Relaxed structures from a DFT study of Na on B's site in Al7BN8 (Cm)

They can include metastable forms and reference structures, such as a clean host or a free molecule. Learned potentials proposed many of the starting structures, and made any amorphous part.

A periodic cell (Al42B5N48Na, charge +2), relaxed in HSE06:
96
Lattice="9.7657 0 0.0055 4.8829 -9.1373 0.0027 -0.0177 0 -10.5579" pbc="T T T"
Al 4.873 -3.069 -10.551
Al 4.853 -9.111 -10.535
N 7.993 -9.107 -10.545
Al 9.886 -9.128 -10.535
Al 5.008 -6.075 -10.54
N 12.909 -6.074 -10.528
Al 9.842 -3.08 -10.54
N 7.991 -3.041 -10.544
Al 2.352 -1.531 -10.112
N 10.412 -7.58 -9.724
Al 12.246 -7.563 -9.682
Al 7.388 -7.513 -9.732
Al 7.327 -1.557 -9.694
N 5.499 -7.622 -9.635
Al 2.466 -4.622 -9.625
N 10.351 -4.595 -9.627
N 5.498 -4.541 -9.622
Al 7.375 -4.521 -9.624
N 5.425 -1.552 -9.632
N 10.375 -1.514 -9.619
N 8.147 -7.175 -8.119
Al 4.802 -7.493 -7.908
Al 9.937 -7.497 -7.934
Al 4.951 -4.565 -7.854
Al 9.81 -4.534 -7.853
Al 9.668 -1.567 -7.874
N 12.715 -7.332 -7.845
N 3.047 -4.67 -7.803
N 7.906 -4.302 -7.769
N 7.765 -1.684 -7.837
Al 5.325 -1.471 -7.801
Na 7.091 -8.802 -7.217
N 10.588 -9.003 -7.056
N 4.952 -9.104 -7.038
Al 12.492 -9.05 -6.99
N 5.546 -6.083 -6.996
B 12.186 -6.079 -7.024
N 10.617 -6.005 -6.988
Al 7.391 -5.949 -7.039
N 5.697 -3.08 -6.956
B 7.33 -3.035 -7.02
N 10.44 -2.992 -7.001
N 3.49 -1.496 -6.891
Al 2.471 -3.225 -6.82
N 3.449 -0.848 -5.794
N 12.741 -6.158 -5.367
N 7.88 -3.015 -5.399
Al 4.858 -6.114 -5.296
N 7.999 -6.084 -5.28
Al 9.878 -6.098 -5.272
Al 9.763 -3.039 -5.275
Al 5.198 -0.016 -5.333
Al 4.993 -3.127 -5.215
Al 9.724 -0.021 -5.215
N 3.117 -3.269 -5.123
N 7.865 -0.015 -5.148
N 5.502 -7.64 -4.352
Al 7.397 -4.534 -4.393
N 10.403 -1.53 -4.357
N 10.326 -7.637 -4.344
Al 12.217 -7.642 -4.305
N 5.528 -4.657 -4.338
Al 12.21 -4.693 -4.281
N 10.34 -4.555 -4.349
Al 2.476 -1.792 -4.272
N 5.475 -1.559 -4.34
Al 7.354 -1.536 -4.313
Al 7.243 -7.199 -4.106
Al 9.857 -7.612 -2.557
Al 4.95 -4.569 -2.573
Al 9.817 -4.592 -2.574
Al 4.955 -1.545 -2.561
Al 9.838 -1.518 -2.561
N 12.787 -7.751 -2.481
Al 4.918 -7.644 -2.541
N 7.954 -7.476 -2.476
N 7.903 -4.687 -2.545
N 3.026 -4.47 -2.486
N 3.037 -1.66 -2.489
N 7.926 -1.403 -2.494
Al 7.384 -9.101 -1.752
N 5.709 -6.095 -1.75
N 10.426 -6.087 -1.72
Al 12.257 -6.103 -1.661
B 7.328 -5.989 -1.685
B 2.447 -3.141 -1.734
N 5.538 -3.059 -1.71
N 10.595 -3.061 -1.73
Al 7.373 -3.049 -1.703
N 0.667 -0.011 -1.696
N 5.713 -0.019 -1.738
B 7.339 -0.013 -1.708
N 7.852 -6.008 -0.221
N 2.991 -3.117 -0.169
N 7.87 -0.008 -0.119
Al 9.75 -6.085 -0.006

A periodic cell (Al42B5N48Na, charge +2), relaxed in DD-RSH-CAM:
96
Lattice="9.7657 0 0.0055 4.8829 -9.1373 0.0027 -0.0177 0 -10.5579" pbc="T T T"
N 7.99 -9.107 -10.55
Al 4.85 -9.108 -10.537
Al 9.882 -9.128 -10.532
Al 5.002 -6.074 -10.533
N 12.904 -6.074 -10.528
Al 4.87 -3.064 -10.548
Al 9.832 -3.083 -10.536
N 7.984 -3.042 -10.546
Al 2.339 -1.53 -10.132
N 10.406 -7.58 -9.722
Al 12.238 -7.559 -9.68
Al 7.385 -7.516 -9.727
Al 7.329 -1.555 -9.695
N 5.494 -7.622 -9.632
Al 2.465 -4.62 -9.625
N 10.35 -4.593 -9.626
N 5.494 -4.539 -9.623
Al 7.371 -4.521 -9.624
N 5.432 -1.55 -9.633
N 10.367 -1.514 -9.627
N 8.144 -7.184 -8.113
Al 4.802 -7.497 -7.903
Al 9.934 -7.501 -7.932
Al 4.952 -4.567 -7.853
Al 9.812 -4.534 -7.852
Al 9.669 -1.566 -7.873
N 12.717 -7.333 -7.845
N 3.047 -4.664 -7.803
N 7.906 -4.31 -7.769
N 7.766 -1.685 -7.839
Al 5.338 -1.47 -7.8
Na 7.088 -8.818 -7.233
N 10.595 -9.004 -7.055
N 4.949 -9.105 -7.038
Al 12.497 -9.05 -6.986
N 5.544 -6.085 -6.993
B 12.183 -6.082 -7.028
Al 7.389 -5.956 -7.037
N 10.616 -6.007 -6.989
N 5.704 -3.082 -6.957
B 7.331 -3.041 -7.024
N 10.439 -2.992 -6.998
N 3.498 -1.49 -6.883
Al 2.473 -3.218 -6.818
N 3.456 -0.852 -5.807
N 12.74 -6.157 -5.363
N 7.887 -3.016 -5.395
Al 4.853 -6.11 -5.294
N 7.996 -6.082 -5.277
Al 9.877 -6.1 -5.272
Al 9.766 -3.043 -5.271
Al 5.202 -0.02 -5.334
Al 4.996 -3.124 -5.214
Al 9.732 -0.017 -5.216
N 3.119 -3.266 -5.122
N 7.874 -0.016 -5.144
Al 7.4 -4.528 -4.394
N 10.403 -1.53 -4.358
N 5.498 -7.633 -4.349
N 10.333 -7.639 -4.348
Al 12.22 -7.645 -4.308
N 5.533 -4.656 -4.338
Al 12.213 -4.688 -4.285
N 10.344 -4.561 -4.346
Al 2.476 -1.787 -4.28
N 5.488 -1.56 -4.338
Al 7.362 -1.536 -4.313
Al 7.234 -7.191 -4.1
Al 9.859 -7.611 -2.564
Al 4.953 -4.566 -2.576
Al 9.816 -4.592 -2.574
Al 4.959 -1.545 -2.563
Al 9.842 -1.516 -2.562
N 12.788 -7.748 -2.481
Al 4.916 -7.645 -2.541
N 7.957 -7.48 -2.481
N 7.902 -4.688 -2.542
N 3.027 -4.475 -2.486
N 3.04 -1.656 -2.498
N 7.931 -1.405 -2.492
Al 7.384 -9.097 -1.757
N 5.705 -6.093 -1.744
N 10.421 -6.087 -1.721
Al 12.25 -6.103 -1.659
B 7.326 -5.987 -1.678
B 2.447 -3.148 -1.736
N 5.535 -3.058 -1.707
N 10.594 -3.06 -1.725
Al 7.369 -3.049 -1.705
N 0.668 -0.01 -1.696
N 5.711 -0.017 -1.735
B 7.338 -0.011 -1.707
N 7.85 -6.012 -0.217
N 2.989 -3.115 -0.171
N 7.869 -0.004 -0.115
Al 9.75 -6.084 -0.005

A periodic cell (Al42B5N48Na, charge +1, net moment 3 μB), relaxed in DD-RSH-CAM:
96
Lattice="9.7657 0 0.0055 4.8829 -9.1373 0.0027 -0.0177 0 -10.5579" pbc="T T T"
Al -0.007 -0.001 -10.556
Al 4.996 -6.079 -10.544
N 12.898 -6.093 -10.544
Al 9.878 -3.06 -10.541
N 8.015 -3.047 -10.546
N 3.116 -0.001 -10.506
Al 5.008 -0.001 -10.547
Al 7.338 -7.572 -9.775
Al 2.455 -1.569 -9.778
N 10.404 -7.585 -9.69
Al 12.265 -7.588 -9.687
N 5.519 -1.553 -9.693
Al 7.38 -1.553 -9.69
N 5.477 -7.629 -9.633
Al 2.479 -4.63 -9.649
N 10.365 -4.597 -9.624
N 5.483 -4.542 -9.627
Al 7.362 -4.511 -9.646
N 10.36 -1.511 -9.63
N 8.12 -7.216 -8.092
N 3.235 -1.921 -8.094
Al 4.856 -7.594 -7.864
Al 9.996 -7.545 -7.902
Al 4.94 -4.602 -7.857
Al 9.823 -4.538 -7.854
Al 5.112 -1.592 -7.904
Al 9.738 -1.546 -7.862
N 12.701 -7.476 -7.811
N 3.031 -4.785 -7.799
N 7.916 -4.357 -7.794
N 7.813 -1.665 -7.812
N 5.535 -6.111 -6.999
B 12.209 -6.091 -7.001
N 10.602 -6.047 -6.987
Al 7.354 -5.932 -6.967
Al 2.471 -3.207 -6.97
N 5.718 -3.091 -6.992
B 7.326 -3.045 -7.005
N 10.417 -3.027 -6.996
N 0.42 -0.001 -7.015
Na 2.663 0.001 -7.043
N 5.423 0.001 -6.997
Al 7.388 -0.001 -6.97
N 12.752 -6.095 -5.398
N 7.869 -3.044 -5.4
Al 4.876 -6.104 -5.278
N 8.001 -6.103 -5.256
N 3.118 -3.038 -5.259
Al 9.758 -3.035 -5.276
Al 9.889 -6.079 -5.245
Al 5.006 -3.06 -5.249
Al 0.025 -0.001 -5.238
Al 5.003 0 -5.188
N 7.91 -0.001 -5.21
N 3.138 -0.001 -4.821
Al 2.494 -4.556 -4.366
N 5.497 -4.607 -4.363
Al 7.377 -4.584 -4.364
N 10.379 -4.531 -4.361
N 5.476 -7.6 -4.343
N 10.397 -7.596 -4.327
Al 12.261 -7.621 -4.332
N 5.514 -1.541 -4.331
Al 7.378 -1.517 -4.334
N 10.358 -1.539 -4.341
Al 7.34 -7.495 -4.228
Al 2.456 -1.645 -4.233
Al 4.95 -7.628 -2.556
Al 9.854 -7.584 -2.556
Al 4.964 -4.567 -2.585
Al 9.846 -4.572 -2.583
Al 4.97 -1.555 -2.559
Al 9.834 -1.511 -2.554
N 12.807 -7.747 -2.499
N 7.928 -4.688 -2.535
N 3.046 -4.453 -2.538
N 7.926 -1.393 -2.501
N 7.932 -7.445 -2.444
N 3.048 -1.694 -2.449
N 5.715 -6.087 -1.734
B 7.354 -6.063 -1.71
N 10.442 -6.071 -1.714
Al 12.275 -6.088 -1.703
B 2.47 -3.079 -1.712
N 5.559 -3.066 -1.718
Al 7.392 -3.052 -1.706
N 10.598 -3.05 -1.731
N 0.679 0 -1.71
Al 2.513 -0.001 -1.698
N 5.707 0 -1.745
B 7.349 -0.002 -1.725
N 7.872 -6.035 -0.166
N 2.989 -3.107 -0.17
N 7.886 -0.002 -0.136
Al 9.774 -6.077 -0.012
Al 4.891 -3.063 -0.015

A periodic cell (Al42B5N48Na, net moment 2 μB), relaxed in DD-RSH-CAM:
96
Lattice="9.7657 0 0.0055 4.8829 -9.1373 0.0027 -0.0177 0 -10.5579" pbc="T T T"
Al 5.012 -6.075 -10.545
N 12.907 -6.088 -10.537
N 8.024 -3.051 -10.54
Al 9.894 -3.064 -10.542
N 3.121 -0.001 -10.513
Al 5.005 -0.001 -10.539
Al 7.387 -7.565 -9.702
N 10.419 -7.593 -9.689
Al 12.262 -7.589 -9.687
Al 2.503 -1.574 -9.706
Al 7.378 -1.552 -9.69
N 5.534 -1.546 -9.693
N 5.49 -7.627 -9.641
Al 2.489 -4.614 -9.637
N 10.368 -4.599 -9.621
N 5.486 -4.539 -9.624
Al 7.373 -4.526 -9.634
N 10.372 -1.511 -9.638
N 8.076 -7.265 -8.056
N 3.192 -1.875 -8.058
Al 4.855 -7.519 -7.905
Al 9.87 -7.544 -7.916
Al 4.937 -4.568 -7.85
Al 4.987 -1.595 -7.919
Al 9.734 -1.62 -7.902
N 12.732 -7.499 -7.812
N 3.026 -4.809 -7.782
Al 9.819 -4.572 -7.847
N 7.908 -4.332 -7.778
N 7.844 -1.642 -7.815
N 5.538 -6.088 -6.995
N 10.613 -6.077 -6.99
B 12.211 -6.095 -7.006
Al 7.385 -5.979 -7.014
Al 2.5 -3.161 -7.016
N 5.728 -3.061 -6.994
N 10.42 -3.05 -6.993
B 7.327 -3.041 -7.013
N 0.301 0 -7.012
Na 2.616 0 -7.034
N 5.425 -0.001 -7.004
Al 7.32 -0.002 -6.99
N 12.761 -6.109 -5.39
N 7.877 -3.031 -5.393
Al 4.882 -6.087 -5.282
N 8.002 -6.089 -5.26
Al 9.888 -6.089 -5.259
N 3.119 -3.051 -5.262
Al 5.006 -3.05 -5.262
Al 9.764 -3.052 -5.279
Al 0.008 -0.001 -5.164
Al 4.994 0 -5.207
N 7.918 -0.001 -5.231
N 3.138 -0.001 -4.815
Al 2.501 -4.563 -4.378
N 5.504 -4.595 -4.364
Al 7.384 -4.577 -4.376
N 10.387 -4.544 -4.361
N 5.488 -7.594 -4.348
N 10.4 -7.604 -4.326
Al 12.259 -7.619 -4.334
N 5.516 -1.535 -4.33
Al 7.376 -1.52 -4.336
N 10.371 -1.545 -4.346
Al 7.358 -7.481 -4.234
Al 2.474 -1.659 -4.239
Al 4.957 -7.621 -2.554
Al 9.858 -7.588 -2.552
Al 4.966 -4.56 -2.587
Al 9.848 -4.579 -2.584
Al 4.975 -1.551 -2.555
Al 9.84 -1.518 -2.551
N 12.814 -7.746 -2.503
N 7.937 -7.447 -2.452
N 7.932 -4.681 -2.544
N 3.05 -4.459 -2.546
N 3.053 -1.692 -2.457
N 7.932 -1.394 -2.506
N 5.714 -6.085 -1.743
B 7.363 -6.062 -1.705
N 10.444 -6.074 -1.708
Al 12.278 -6.084 -1.696
B 2.479 -3.079 -1.707
N 5.561 -3.063 -1.712
Al 7.396 -3.056 -1.699
N 10.597 -3.053 -1.74
N 0.683 0 -1.722
Al 2.519 -0.001 -1.681
N 5.716 0 -1.742
B 7.358 -0.001 -1.718
N 7.865 -6.039 -0.191
N 2.982 -3.101 -0.194
N 7.904 -0.002 -0.141
Al 9.766 -6.089 0.004
Al 4.883 -3.051 0
Al 0.031 -0.001 0.001

A periodic cell (Al42B5N48Na, charge -2), relaxed in DD-RSH-CAM:
96
Lattice="9.7657 0 0.0055 4.8829 -9.1373 0.0027 -0.0177 0 -10.5579" pbc="T T T"
Al 4.858 -3.045 -10.552
Al 5.003 -6.08 -10.538
Al 9.741 -6.094 -10.549
N 12.897 -6.084 -10.535
N 8.015 -3.055 -10.538
Al 9.886 -3.059 -10.535
Al 0.017 -0.001 -10.55
N 3.116 -0.001 -10.525
Al 5.003 -0.001 -10.543
Al 7.382 -7.564 -9.699
N 10.422 -7.597 -9.694
Al 12.266 -7.584 -9.667
Al 2.5 -1.575 -9.703
Al 7.383 -1.555 -9.67
N 5.539 -1.543 -9.697
N 5.485 -7.623 -9.64
Al 2.486 -4.609 -9.63
N 10.363 -4.602 -9.622
N 5.481 -4.538 -9.625
Al 7.369 -4.53 -9.627
N 10.368 -1.516 -9.637
N 8.105 -7.24 -8.083
N 3.223 -1.9 -8.087
Al 4.866 -7.591 -7.859
Al 9.886 -7.556 -7.904
Al 5.004 -1.584 -7.907
Al 9.75 -1.547 -7.857
N 12.717 -7.466 -7.812
N 3.019 -4.798 -7.782
Al 4.928 -4.578 -7.846
Al 9.811 -4.562 -7.843
N 7.902 -4.341 -7.778
N 7.835 -1.671 -7.816
N 5.536 -6.092 -7.001
N 10.607 -6.067 -6.99
B 12.207 -6.1 -7.022
Al 7.387 -5.998 -7.012
Al 2.504 -3.141 -7.015
N 5.725 -3.073 -6.993
B 7.324 -3.039 -7.024
N 10.42 -3.046 -6.999
N 0.344 -0.001 -7.025
Na 2.592 -0.001 -7.037
N 5.466 -0.002 -6.992
Al 7.389 -0.001 -6.966
N 12.766 -6.102 -5.384
N 7.884 -3.037 -5.387
Al 4.89 -6.103 -5.281
N 8.003 -6.093 -5.256
Al 9.888 -6.093 -5.256
N 3.121 -3.046 -5.259
Al 5.005 -3.047 -5.259
Al 9.773 -3.036 -5.279
Al 0.042 -0.001 -5.251
Al 4.911 -0.001 -5.185
N 7.925 -0.001 -5.193
N 3.128 -0.001 -4.858
Al 2.5 -4.551 -4.382
N 5.501 -4.597 -4.362
Al 7.383 -4.588 -4.379
N 10.384 -4.542 -4.36
N 5.481 -7.594 -4.342
Al 7.38 -7.565 -4.273
N 10.412 -7.593 -4.324
Al 12.261 -7.626 -4.335
Al 2.498 -1.574 -4.276
N 5.529 -1.547 -4.327
Al 7.378 -1.513 -4.338
N 10.364 -1.545 -4.34
Al 4.963 -7.624 -2.567
Al 9.835 -7.587 -2.569
Al 4.962 -4.562 -2.588
Al 9.844 -4.578 -2.585
Al 4.952 -1.553 -2.572
Al 9.847 -1.515 -2.564
N 12.814 -7.747 -2.489
N 7.929 -4.669 -2.543
N 3.047 -4.47 -2.546
N 7.932 -1.392 -2.492
N 7.917 -7.416 -2.447
N 3.035 -1.723 -2.45
N 5.704 -6.081 -1.735
B 7.362 -6.072 -1.706
N 10.436 -6.078 -1.706
Al 12.273 -6.09 -1.696
B 2.479 -3.067 -1.709
N 5.553 -3.061 -1.71
N 10.587 -3.058 -1.732
Al 7.39 -3.049 -1.699
N 0.683 -0.001 -1.718
Al 2.523 -0.001 -1.71
N 5.707 -0.001 -1.746
B 7.356 -0.001 -1.714
N 7.86 -6.033 -0.187
N 2.978 -3.106 -0.19
N 7.904 -0.001 -0.13

A periodic cell (Al42B5N48Na, charge -1, net moment 1 μB), relaxed in DD-RSH-CAM:
96
Lattice="9.7657 0 0.0055 4.8829 -9.1373 0.0027 -0.0177 0 -10.5579" pbc="T T T"
Al 5.007 -6.074 -10.545
N 12.902 -6.091 -10.534
Al 9.89 -3.066 -10.542
N 8.019 -3.048 -10.537
N 3.117 -0.001 -10.523
Al 5.003 -0.001 -10.546
Al 7.389 -7.56 -9.71
N 10.416 -7.597 -9.687
Al 12.259 -7.591 -9.68
Al 2.506 -1.579 -9.713
N 5.532 -1.542 -9.69
Al 7.374 -1.548 -9.683
N 5.488 -7.625 -9.638
Al 2.488 -4.613 -9.633
N 10.366 -4.601 -9.619
N 5.483 -4.538 -9.622
Al 7.371 -4.526 -9.63
N 10.37 -1.513 -9.636
N 8.082 -7.247 -8.076
N 3.198 -1.892 -8.078
Al 9.867 -7.552 -7.907
Al 4.848 -7.516 -7.901
Al 4.984 -1.587 -7.91
Al 9.729 -1.623 -7.899
N 12.728 -7.496 -7.809
N 3.024 -4.807 -7.78
Al 4.935 -4.566 -7.845
Al 9.818 -4.575 -7.842
N 7.907 -4.334 -7.776
N 7.842 -1.644 -7.812
N 5.539 -6.087 -6.996
N 10.613 -6.077 -6.991
B 12.211 -6.095 -7.005
Al 7.39 -5.988 -7.006
Al 2.507 -3.151 -7.009
N 5.729 -3.063 -6.995
N 10.422 -3.052 -6.994
B 7.327 -3.045 -7.01
N 0.299 -0.001 -7.016
Na 2.614 0 -7.048
N 5.434 -0.001 -6.993
Al 7.317 -0.002 -6.97
N 12.767 -6.103 -5.386
N 7.884 -3.036 -5.389
Al 4.889 -6.093 -5.275
N 8.008 -6.091 -5.255
Al 9.892 -6.097 -5.253
N 3.125 -3.048 -5.258
Al 5.009 -3.043 -5.256
Al 9.772 -3.047 -5.272
Al 0.056 -0.001 -5.158
Al 4.884 -0.001 -5.183
N 7.954 -0.001 -5.229
N 3.09 -0.001 -4.882
Al 2.502 -4.55 -4.377
N 5.504 -4.593 -4.363
Al 7.384 -4.589 -4.374
N 10.386 -4.546 -4.36
N 5.484 -7.583 -4.334
Al 7.386 -7.555 -4.266
N 10.41 -7.606 -4.329
Al 12.261 -7.626 -4.342
Al 2.504 -1.584 -4.269
N 10.368 -1.556 -4.331
N 5.528 -1.534 -4.332
Al 7.379 -1.514 -4.345
Al 4.965 -7.617 -2.554
Al 9.843 -7.588 -2.566
Al 4.966 -4.559 -2.587
Al 9.849 -4.581 -2.584
Al 4.96 -1.551 -2.569
Al 9.849 -1.522 -2.551
N 12.816 -7.751 -2.5
N 7.935 -4.669 -2.543
N 3.053 -4.471 -2.546
N 7.935 -1.389 -2.503
N 7.924 -7.419 -2.447
N 3.041 -1.721 -2.45
N 5.71 -6.078 -1.734
B 7.369 -6.071 -1.707
N 10.443 -6.079 -1.708
Al 12.278 -6.09 -1.699
B 2.486 -3.069 -1.71
N 5.559 -3.059 -1.711
N 10.593 -3.061 -1.731
Al 7.394 -3.049 -1.701
N 0.685 0 -1.719
Al 2.526 -0.001 -1.71
N 5.712 -0.001 -1.746
B 7.358 -0.002 -1.723
N 7.865 -6.031 -0.188
N 2.982 -3.109 -0.19
N 7.904 -0.001 -0.137
Al 9.764 -6.093 0.004
Al 4.881 -3.047 0.001
Al 0.032 -0.001 0.001

A periodic cell (Al42B5N48Na, charge +2, net moment 2 μB), relaxed in DD-RSH-CAM:
96
Lattice="9.7657 0 0.0055 4.8829 -9.1373 0.0027 -0.0177 0 -10.5579" pbc="T T T"
Al 4.985 0 -10.551
N 12.911 -6.099 -10.537
N 8.028 -3.038 -10.539
Al 0 -0.001 -10.54
N 3.091 0.001 -10.48
Al 7.399 -7.492 -9.76
Al 2.518 -1.646 -9.764
N 10.412 -7.592 -9.717
Al 12.234 -7.611 -9.734
N 5.53 -1.543 -9.72
Al 7.352 -1.524 -9.737
N 5.497 -7.619 -9.627
Al 2.491 -4.626 -9.627
N 10.364 -4.599 -9.601
N 5.481 -4.536 -9.605
Al 7.374 -4.512 -9.624
N 10.382 -1.518 -9.624
N 8.142 -7.104 -8.151
N 3.258 -2.034 -8.153
Al 4.704 -7.201 -8.066
Al 9.587 -1.936 -8.063
Al 9.902 -7.509 -7.946
Al 5.018 -1.628 -7.949
N 12.717 -7.542 -7.834
N 3.023 -4.843 -7.757
Al 9.807 -4.638 -7.831
Al 4.924 -4.5 -7.835
N 7.905 -4.296 -7.753
N 7.835 -1.591 -7.839
Na 2.761 -0.001 -7.708
N 5.528 -6.069 -6.974
N 10.623 -6.084 -6.965
B 12.188 -6.066 -6.952
Al 7.378 -5.969 -7.011
Al 2.495 -3.171 -7.014
N 5.74 -3.052 -6.968
B 7.304 -3.077 -6.95
N 10.41 -3.069 -6.972
N 5.399 0 -7.046
Al 7.309 0.001 -7.006
N 6.742 -9.134 -5.849
N 12.737 -6.119 -5.392
N 7.853 -3.02 -5.394
N 12.887 -9.136 -5.276
Al 4.853 -6.072 -5.259
N 7.978 -6.083 -5.258
N 3.095 -3.054 -5.26
Al 9.735 -3.064 -5.256
Al 4.978 -3.035 -5.25
Al 4.914 0 -5.273
Al 9.862 -6.101 -5.248
N 2.88 -0.001 -5.07
Al 0.045 0.001 -4.947
N 10.349 -7.648 -4.357
Al 12.232 -7.636 -4.351
Al 2.476 -4.576 -4.379
N 5.484 -4.576 -4.368
Al 7.359 -4.563 -4.376
N 10.367 -4.559 -4.365
N 5.466 -1.488 -4.36
Al 7.35 -1.501 -4.354
N 5.448 -7.533 -4.268
N 10.331 -1.603 -4.266
Al 7.316 -7.409 -4.186
Al 2.433 -1.728 -4.19
Al 9.85 -7.597 -2.557
N 7.913 -4.679 -2.554
Al 9.828 -4.588 -2.593
N 3.032 -4.46 -2.557
Al 4.946 -4.546 -2.596
Al 4.965 -1.539 -2.559
N 12.779 -7.75 -2.516
Al 4.916 -7.601 -2.495
N 7.933 -7.462 -2.452
N 3.049 -1.677 -2.455
Al 9.799 -1.535 -2.492
N 7.897 -1.387 -2.519
N 10.584 -9.136 -1.742
N 5.706 -6.063 -1.741
N 10.428 -6.077 -1.718
Al 12.257 -6.083 -1.702
B 7.355 -6.023 -1.717
B 2.474 -3.117 -1.719
N 5.547 -3.058 -1.721
Al 7.375 -3.055 -1.704
N 10.59 -3.072 -1.738
N 0.662 0.001 -1.701
Al 2.501 -0.001 -1.672
B 7.332 0 -1.732
N 7.856 -5.995 -0.23
N 2.973 -3.143 -0.232
N 7.901 0.001 -0.167
Al 9.755 -6.082 -0.006
Al 5.03 -6.041 -0.015
Al 4.873 -3.054 -0.009
Al 9.912 -3.095 -0.013
